Relaxed structures: Ia-3d Y3Al5O12(110) on F-43m ErNiSb(110)

1 cell of Y3Al5O12(110) on 4 of ErNiSb(110), with [1-1-1] along [1-1-1]; the film is strained by +4.4% and +4.4% in the plane and −2.5% along its normal. The learned potential PET-MAD placed the film on the substrate, for up to three pairs of terminations. DFT then relaxed up to 6 Å on each side of the interface, with the rest of the substrate held and the rest of the film rigid, and the same atoms of each slab alone.

The interface (50 Al, 40 Er, 40 Ni, 120 O, 40 Sb and 30 Y atoms), relaxed in r2SCAN+rVV10:
320
Lattice="8.8411 6.2516 0 -8.8411 6.2516 0 0 0 56" pbc="T T F"
Sb -6.631 6.313 6.72
Sb -2.211 6.313 6.72
Sb 2.21 6.313 6.72
Sb 6.631 6.313 6.72
Er -2.213 3.178 6.776
Er 2.207 3.178 6.776
Er -2.213 9.43 6.776
Er 2.207 9.43 6.776
Ni -0.004 1.495 6.972
Ni -4.424 7.746 6.972
Ni -0.004 7.746 6.972
Ni 4.417 7.746 6.972
Er 0 0.001 9.046
Sb -4.423 3.139 9.022
Sb -0.002 3.139 9.022
Sb 4.418 3.139 9.022
Ni -2.211 4.662 9.041
Ni 2.21 4.662 9.041
Er -4.42 6.253 9.046
Er 0 6.253 9.046
Er 4.421 6.253 9.046
Sb -0.002 9.39 9.022
Ni -2.211 10.914 9.041
Ni 2.21 10.914 9.041
Ni 0 1.563 11.286
Er -2.21 3.126 11.286
Er 2.21 3.126 11.286
Sb -6.631 6.252 11.286
Sb -2.21 6.252 11.286
Sb 2.21 6.252 11.286
Sb 6.631 6.252 11.286
Ni -4.421 7.814 11.286
Ni 0 7.814 11.286
Ni 4.421 7.814 11.286
Er -2.21 9.377 11.286
Er 2.21 9.377 11.286
Er 0 0 13.496
Sb -4.421 3.126 13.496
Sb 0 3.126 13.496
Sb 4.421 3.126 13.496
Ni -6.631 4.689 13.496
Ni -2.21 4.689 13.496
Ni 2.21 4.689 13.496
Ni 6.631 4.689 13.496
Er -4.421 6.252 13.496
Er 0 6.252 13.496
Er 4.421 6.252 13.496
Sb 0 9.377 13.496
Ni 0 1.563 15.706
Er -2.21 3.126 15.706
Er 2.21 3.126 15.706
Sb -6.631 6.252 15.706
Sb -2.21 6.252 15.706
Sb 2.21 6.252 15.706
Sb 6.631 6.252 15.706
Ni -4.421 7.814 15.706
Ni 0 7.814 15.706
Ni 4.421 7.814 15.706
Er -2.21 9.377 15.706
Er 2.21 9.377 15.706
Er 0 0 17.917
Sb -4.421 3.126 17.917
Sb 0 3.126 17.917
Sb 4.421 3.126 17.917
Ni -6.631 4.689 17.917
Ni -2.21 4.689 17.917
Ni 2.21 4.689 17.917
Ni 6.631 4.689 17.917
Er -4.421 6.252 17.917
Er 0 6.252 17.917
Er 4.421 6.252 17.917
Sb 0 9.377 17.917
Ni 0 1.563 20.127
Er -2.21 3.126 20.127
Er 2.21 3.126 20.127
Sb -6.631 6.252 20.127
Sb -2.21 6.252 20.127
Sb 2.21 6.252 20.127
Sb 6.631 6.252 20.127
Ni -4.421 7.814 20.127
Ni 0 7.814 20.127
Ni 4.421 7.814 20.127
Er -2.21 9.377 20.127
Er 2.21 9.377 20.127
Sb -0.001 3.128 22.34
Sb 4.391 3.128 22.33
Ni -2.2 4.664 22.332
Ni 6.62 4.688 22.302
Er -4.388 6.237 22.318
Er 8.837 6.248 22.34
Sb 0.027 9.371 22.329
Ni 2.22 10.932 22.328
Ni 2.212 4.685 22.354
Er 0.012 6.232 22.35
Er 4.389 6.254 22.362
Sb 4.426 9.367 22.376
Er -2.232 9.322 24.449
Ni 0.006 1.578 24.484
Sb -6.519 6.34 24.455
Sb -2.194 6.267 24.5
Ni -4.406 7.781 24.549
Ni -0.003 7.753 24.541
Er 2.2 3.182 24.617
Sb 6.552 6.313 24.558
Ni 4.379 7.782 24.585
Er 2.183 9.434 24.646
Er -2.165 3.173 24.67
Sb 2.189 6.308 24.663
Ni -2.32 10.821 26.423
Er 0.151 12.184 26.401
Sb -0.167 9.222 26.7
Sb 4.434 9.271 26.736
Sb -4.425 9.37 26.744
Sb 0.137 3.048 26.795
Er -4.084 6.129 27.2
Ni -2.144 4.033 27.319
Er 4.195 6.217 27.335
Ni 2.056 10.215 27.293
Ni 2.267 4.495 27.373
Er -0.267 6.236 27.419
O -2.219 5.856 28.074
O 8.476 6.136 28.471
Al -1.611 11.078 28.613
Y -1.718 1.695 28.839
O 5.856 6.031 28.877
O -5.009 5.938 29.09
O 1.633 10.351 29.293
Al 1.945 5.835 29.362
O 0.416 6.814 29.432
Al 3.682 3.215 29.477
O 3.411 6.935 29.519
Y -7.138 6.432 29.581
Y 3.576 9.379 29.62
O 2.123 2.471 29.839
O -1.195 10.024 29.921
O -3.965 8.233 30.045
O 5.584 8.311 30.402
O -0.182 1.543 30.521
Al 4.907 6.359 30.558
Al -4.123 6.48 30.609
Al 0.489 9.832 30.649
O 4.308 4.513 30.669
Al 0.75 3.139 30.814
O 1.4 4.896 30.87
O -4.088 4.535 31.137
O -1.029 3.9 31.394
O 2.169 9.104 31.449
Y -2.755 9.383 31.441
O 0.69 11.531 31.365
Al -2.784 3.367 31.525
O 6.542 5.936 31.501
Y -0.343 6.383 31.48
O -5.677 6.687 31.523
Al 8.241 6.463 31.62
O -2.718 6.845 31.862
O -0.439 8.805 31.982
O 4.041 6.751 32.221
O 1.419 2.778 32.458
Al 2.735 7.9 32.644
Y -6.087 4.786 32.669
Y 2.822 4.766 32.674
Al -6.076 7.912 32.735
O 1.442 6.725 33.017
O -4.752 9.065 33.042
O -2.807 2.697 33.172
O -0.546 0.766 33.275
Al -2.719 6.343 33.608
Al -0.559 9.459 33.645
Y -0.593 3.257 33.68
O -1.019 5.77 33.69
Y 6.096 6.342 33.659
O -2.261 10.042 33.66
O -6.543 6.681 33.93
O 3.244 9.105 33.867
O -3.998 5.125 34.004
O 0.69 10.706 34.028
O 1.237 4.487 34.505
O 4.31 5.085 34.504
Al -3.858 3.222 34.682
Al -8.278 6.348 34.681
Al 0.563 6.35 34.681
Al -3.859 9.475 34.682
O -3.185 7.613 34.858
O -0.112 8.21 34.86
O 0.419 1.969 35.338
O 5.128 7.601 35.34
O -2.111 3.586 35.507
O 7.657 5.985 35.507
O 3.377 2.637 35.641
O 2.17 6.935 35.641
Al 1.67 3.212 35.688
Y -4.979 6.342 35.706
Al 3.876 6.36 35.688
Y 1.682 9.482 35.707
O -4.92 3.84 36.156
O -7.214 5.732 36.157
O -0.332 5.958 36.344
O -2.965 9.866 36.343
Y -1.647 1.66 36.746
Al -1.646 4.796 36.747
Y -1.647 7.911 36.747
Al -1.651 11.028 36.747
O -2.958 5.958 37.151
O -0.338 9.867 37.151
O 1.627 3.846 37.337
O 3.917 5.725 37.336
Y 3.867 3.233 37.783
Y 1.679 6.341 37.784
Al -7.168 6.361 37.807
Al 3.873 9.463 37.806
O -5.459 6.933 37.851
O 2.163 8.892 37.851
O -1.184 3.583 37.987
O 6.728 5.99 37.986
O 0.417 1.347 38.154
O 5.129 8.225 38.154
O -0.118 7.612 38.633
O -3.18 8.213 38.634
Al 0.563 3.224 38.812
Al -3.858 6.349 38.811
Al 4.983 6.35 38.812
Al 0.562 9.476 38.812
O -4.539 4.486 38.99
O 1.242 11.338 38.99
O 4.836 4.473 39.471
O 0.709 5.099 39.47
O 2.308 2.864 39.637
O 3.236 6.708 39.636
Y -2.74 3.216 39.839
O -2.257 5.766 39.772
Al -0.547 6.337 39.818
Y 8.286 6.359 39.84
Al -2.748 9.486 39.819
O -1.039 10.06 39.771
O -0.503 2.6 40.287
O 6.049 6.972 40.287
O -4.757 6.74 40.473
O 1.461 9.083 40.472
Y -6.07 4.785 40.876
Y 2.773 4.785 40.876
Al -6.069 7.902 40.876
Al 2.774 7.921 40.876
O -7.383 6.742 41.282
O 4.088 9.084 41.279
O -0.5 6.966 41.468
O -2.793 8.858 41.468
Al -0.546 3.234 41.936
Al 6.091 6.337 41.936
Y -2.74 6.356 41.915
Y -0.556 9.469 41.916
O -2.252 3.809 41.983
O 7.798 5.763 41.983
O 3.237 2.859 42.117
O 2.31 6.712 42.117
O 0.707 4.476 42.284
O 4.84 5.095 42.285
O -4.531 5.085 42.765
O 1.237 10.739 42.766
Al -3.859 3.223 42.942
Al -8.278 6.35 42.942
Al 0.563 6.348 42.942
Al -3.858 9.473 42.943
O -0.112 1.958 43.121
O 5.657 7.613 43.119
O -3.713 7.601 43.6
O 0.419 8.221 43.599
O -1.185 5.985 43.768
O -2.111 9.838 43.768
O -6.68 7.001 43.94
O 3.373 8.839 43.929
Al 1.678 9.446 43.921
Y 3.836 6.346 44.017
Al -4.976 6.364 43.965
Y 1.68 3.274 44.066
O 1.612 5.668 44.423
O 3.921 3.885 44.473
O -0.273 12.152 44.545
O -2.919 3.586 44.572
Y -1.603 1.696 44.855
Al -1.667 4.773 44.957
Y -1.69 7.918 45.008
Al -1.544 10.997 45
O -0.291 3.689 45.334
O 6.092 6.011 45.367
O 1.581 10.086 45.549
O -4.963 5.699 45.585
Y -7.277 6.062 45.937
Al 1.561 6.239 46.134
O 3.208 6.918 46.136
Al 4.078 3.471 46.2
O -2.241 5.935 46.185
Y 3.556 9.143 46.208
O -1.088 9.824 46.251
O 0.265 7.48 46.364
O -3.704 8.263 46.418
O -0.041 1.489 46.477
O 2.369 2.902 46.546
O 5.54 8.126 46.848
Al -3.972 6.426 46.984
Al 0.383 3.307 47.104
Al 5.653 6.252 47.107
Al 0.333 9.122 47.191
O 4.925 4.625 47.266
O 0.954 5.071 47.312
Al -2.814 3.247 47.786
O -5.708 6.657 47.804
O -4.246 4.187 47.929
O 1.995 9.32 47.926
O -1.24 3.795 47.974
Y -0.902 6.258 48.023
Al -0.254 0.754 48.12
O 0.768 11.825 48.086
Al 2.626 2.071 48.302
O 6.936 6.464 48.329
O -2.969 6.782 48.45
Y -2.919 9.033 48.438
O -0.7 8.449 48.524
O 0.877 2.132 48.671
Y -6.231 4.82 48.871
O -4.915 8.991 49.167

The strained slab of Ia-3d Y3Al5O12(110) alone (50 Al, 120 O and 30 Y atoms), relaxed in r2SCAN+rVV10:
200
Lattice="8.8411 6.2516 0 -8.8411 6.2516 0 0 0 34.56" pbc="T T F"
O -3.282 2.983 6.7
O 8.52 6.111 6.925
Y -1.924 1.64 7.405
Al -1.433 11.249 7.58
O 5.935 5.902 7.691
O 1.688 10.151 7.842
O -5.011 5.699 7.86
Y -7.172 6.084 8.048
Y 3.919 9.651 7.988
O 2.002 2.683 8.253
O 3.453 6.951 8.267
Al 1.877 6.461 8.543
O -1.132 9.82 8.452
Al 3.622 3.061 8.602
O 0.552 7.534 8.646
O -3.943 8.178 8.715
O -0.196 1.534 9.132
Al 0.63 9.373 9.109
Al 4.929 6.362 9.22
O 5.635 8.178 9.211
Al -4.174 6.388 9.297
Al 0.675 3.139 9.444
O 4.234 4.468 9.442
O 1.272 5.04 9.392
O -3.983 4.512 9.88
O 0.719 11.477 9.933
O -1.013 3.874 10.117
Y -2.639 9.413 10.14
O 6.627 5.762 10.217
O -5.696 6.732 10.198
O 2.233 9.083 10.156
Al -2.763 3.28 10.254
Y -0.453 6.432 10.336
Al 8.317 6.44 10.27
O -2.738 6.85 10.577
O -0.496 8.782 10.728
O 1.487 2.84 11.033
O 4.069 6.7 10.952
Y -6.179 4.752 11.271
Al 2.79 7.909 11.344
Y 2.838 4.783 11.437
Al -6.081 7.901 11.45
O 1.465 6.715 11.721
O -4.759 9.061 11.754
O -0.502 0.773 11.937
O -2.772 2.651 11.912
Al -2.754 6.334 12.325
Y 6.125 6.332 12.338
Y -0.587 3.22 12.386
O -1.032 5.779 12.424
Al -0.557 9.466 12.361
O -2.267 10.036 12.376
O -6.557 6.685 12.63
O 3.256 9.11 12.578
O -3.987 5.109 12.729
O 0.688 10.713 12.724
O 1.245 4.481 13.212
O 4.318 5.079 13.211
Al -3.85 3.216 13.389
Al -8.271 6.342 13.388
Al 0.571 6.344 13.388
Al -3.851 9.469 13.389
O -3.177 7.607 13.565
O -0.104 8.204 13.567
O 0.427 1.963 14.045
O 5.136 7.595 14.047
O -2.103 3.58 14.214
O 7.664 5.979 14.214
O 3.385 2.631 14.348
O 2.178 6.929 14.348
Al 1.678 3.206 14.395
Y -4.971 6.336 14.413
Al 3.883 6.354 14.395
Y 1.689 9.476 14.414
O -4.913 3.834 14.863
O -7.207 5.726 14.864
O -2.957 9.86 15.049
O -0.324 5.952 15.051
Y -1.639 1.654 15.453
Al -1.639 4.79 15.454
Y -1.639 7.905 15.454
Al -1.644 11.022 15.454
O -2.951 5.952 15.858
O -0.33 9.861 15.858
O 1.635 3.84 16.044
O 3.925 5.719 16.043
Y 3.875 3.227 16.49
Y 1.687 6.335 16.491
Al -7.16 6.355 16.514
Al 3.881 9.457 16.513
O -5.451 6.927 16.558
O 2.171 8.886 16.558
O -1.176 3.577 16.694
O 6.736 5.984 16.694
O 0.424 1.341 16.861
O 5.137 8.219 16.861
O -0.11 7.606 17.34
O -3.172 8.207 17.341
Al 0.571 3.218 17.519
Al -3.851 6.343 17.518
Al 4.991 6.344 17.519
Al 0.57 9.47 17.518
O -4.532 4.48 17.697
O 1.25 11.332 17.697
O 4.844 4.467 18.178
O 0.717 5.093 18.177
O 2.316 2.858 18.344
O 3.244 6.702 18.343
Y -2.732 3.21 18.546
O -2.249 5.76 18.478
Al -0.54 6.332 18.524
Y 8.294 6.353 18.547
Al -2.741 9.48 18.525
O -1.032 10.054 18.478
O -0.495 2.594 18.994
O 6.057 6.966 18.994
O -4.749 6.734 19.18
O 1.469 9.077 19.179
Y -6.062 4.779 19.583
Y 2.78 4.779 19.583
Al -6.061 7.896 19.583
Al 2.782 7.915 19.583
O -7.375 6.736 19.989
O 4.095 9.078 19.986
O -0.492 6.96 20.174
O -2.785 8.852 20.175
Al -0.538 3.228 20.643
Y -2.732 6.35 20.622
Al 6.099 6.331 20.643
Y -0.548 9.463 20.622
O -2.244 3.803 20.69
O 7.806 5.757 20.69
O 3.245 2.853 20.823
O 2.318 6.706 20.824
O 0.715 4.469 20.991
O 4.848 5.089 20.992
O -4.523 5.079 21.471
O 1.245 10.733 21.473
Al -3.851 3.217 21.649
Al -8.27 6.344 21.649
Al 0.571 6.342 21.649
Al -3.85 9.467 21.649
O -0.104 1.952 21.828
O 5.664 7.607 21.826
O -3.705 7.595 22.307
O 0.427 8.215 22.306
O -1.177 5.979 22.474
O -2.103 9.832 22.474
O -6.672 6.995 22.647
O 3.381 8.833 22.636
Al 1.686 9.44 22.628
Y 3.844 6.34 22.724
Al -4.968 6.358 22.672
Y 1.687 3.268 22.773
O 1.619 5.662 23.13
O 3.929 3.879 23.18
O -2.912 3.58 23.279
O -0.265 12.146 23.252
Y -1.595 1.69 23.561
Al -1.659 4.767 23.664
Y -1.683 7.912 23.715
Al -1.537 10.991 23.707
O -0.283 3.683 24.041
O 6.1 6.005 24.074
O -4.955 5.693 24.292
O 1.588 10.08 24.256
Y -7.269 6.056 24.644
Al 1.569 6.233 24.841
O 3.216 6.912 24.843
Al 4.086 3.465 24.907
O -2.233 5.929 24.892
Y 3.564 9.137 24.915
O -1.08 9.818 24.958
O 0.273 7.474 25.071
O -3.696 8.257 25.125
O -0.034 1.483 25.184
O 2.377 2.896 25.253
O 5.548 8.12 25.555
Al -3.964 6.42 25.691
Al 0.391 3.301 25.811
Al 5.661 6.246 25.814
Al 0.341 9.116 25.898
O 4.932 4.619 25.973
O 0.962 5.065 26.018
Al -2.806 3.241 26.492
O -5.7 6.651 26.511
O -4.238 4.181 26.636
O 2.003 9.314 26.633
O -1.232 3.789 26.681
Y -0.894 6.252 26.73
Al -0.246 0.748 26.827
O 0.775 11.819 26.793
Al 2.634 2.065 27.009
O 6.943 6.458 27.035
Y -2.911 9.027 27.145
O -2.962 6.776 27.157
O -0.692 8.443 27.231
O 0.884 2.126 27.377
Y -6.223 4.814 27.578
O -4.907 8.985 27.874
